Relaxed structures: P63/mmc Ti(0001) on P63/mmc BaAgSb(10-10)

6 cells of Ti(0001) on 1 of BaAgSb(10-10), with [1-100] along [1-210]; the film is strained by +4.8% and −4.5% in the plane and −0.5% along its normal. The learned potential PET-MAD placed the film on the substrate, for up to three pairs of terminations. DFT then relaxed up to 6 Å on each side of the interface, with the rest of the substrate held and the rest of the film rigid, and the same atoms of each slab alone.

The interface (Ag12Ba12Sb12Ti30), relaxed in r2SCAN+rVV10:
66
Lattice="4.8441 0 0 0 9.2083 0 0 0 50.4" pbc="T T F"
Ag 2.424 6.901 6.993
Sb 0.003 6.899 8.055
Ba 2.423 4.609 9.544
Ba 2.426 9.203 9.542
Sb 0.003 2.301 10.794
Ag 0.001 6.907 10.857
Ag 2.427 2.301 12.278
Sb 2.422 6.906 12.257
Ba 0 0 13.661
Ba 0 4.604 13.661
Sb 2.422 2.302 15.06
Ag 2.422 6.906 15.06
Ag 0 2.302 16.458
Sb 0 6.906 16.458
Ba 2.422 0 17.857
Ba 2.422 4.604 17.857
Sb 0 2.302 19.255
Ag 0 6.906 19.255
Ag 2.422 2.302 20.653
Sb 2.422 6.906 20.653
Ba 0 0 22.052
Ba 0 4.604 22.052
Sb 2.422 2.302 23.45
Ag 2.422 6.906 23.45
Ag 0 2.302 24.848
Sb 0 6.906 24.848
Ba 2.422 0 26.247
Ba 2.422 4.604 26.247
Ag 4.819 6.893 27.644
Sb 4.83 2.24 27.66
Ag 2.399 2.19 29.017
Sb 2.388 6.878 29.039
Ba 4.775 4.531 30.386
Ba 4.798 9.046 30.58
Sb 2.447 2.266 31.804
Ag 2.169 6.444 31.818
Ti 0.188 2.394 33.794
Ti 2.692 4.083 33.891
Ti 0.251 5.504 33.985
Ti 2.741 0.738 34.064
Ti 0.244 8.46 34.134
Ti 2.748 7.028 34.247
Ti 3.325 2.448 36.125
Ti 0.896 3.874 36.133
Ti 0.849 0.93 36.159
Ti 3.317 5.36 36.27
Ti 0.84 6.913 36.287
Ti 3.295 8.573 36.353
Ti 2.711 0.847 38.547
Ti 0.289 2.382 38.547
Ti 2.711 3.917 38.547
Ti 0.289 5.452 38.547
Ti 2.711 6.986 38.547
Ti 0.289 8.521 38.547
Ti 0.951 0.842 40.886
Ti 3.373 2.377 40.886
Ti 0.951 3.912 40.886
Ti 3.373 5.446 40.886
Ti 0.951 6.981 40.886
Ti 3.373 8.516 40.886
Ti 2.681 0.844 43.049
Ti 0.259 2.379 43.049
Ti 2.681 3.914 43.049
Ti 0.259 5.448 43.049
Ti 2.681 6.983 43.049
Ti 0.259 8.518 43.049

The strained slab of P63/mmc Ti(0001) alone (Ti30), relaxed in r2SCAN+rVV10:
30
Lattice="4.8441 0 0 0 9.2083 0 0 0 22.4" pbc="T T F"
Ti 2.366 0.349 6.705
Ti 4.788 1.884 6.705
Ti 2.366 3.419 6.705
Ti 4.788 4.953 6.705
Ti 2.366 6.488 6.705
Ti 4.788 8.023 6.705
Ti 0.578 0.349 8.851
Ti 3 1.883 8.851
Ti 0.578 3.418 8.851
Ti 3 4.953 8.851
Ti 0.578 6.488 8.851
Ti 3 8.022 8.851
Ti 2.393 0.35 11.196
Ti 4.815 1.884 11.196
Ti 2.393 3.419 11.196
Ti 4.815 4.954 11.196
Ti 2.393 6.488 11.196
Ti 4.815 8.023 11.196
Ti 0.633 0.344 13.535
Ti 3.055 1.879 13.535
Ti 0.633 3.414 13.535
Ti 3.055 4.948 13.535
Ti 0.633 6.483 13.535
Ti 3.055 8.018 13.535
Ti 2.363 0.346 15.699
Ti 4.785 1.881 15.699
Ti 2.363 3.416 15.699
Ti 4.785 4.951 15.699
Ti 2.363 6.485 15.699
Ti 4.785 8.02 15.699
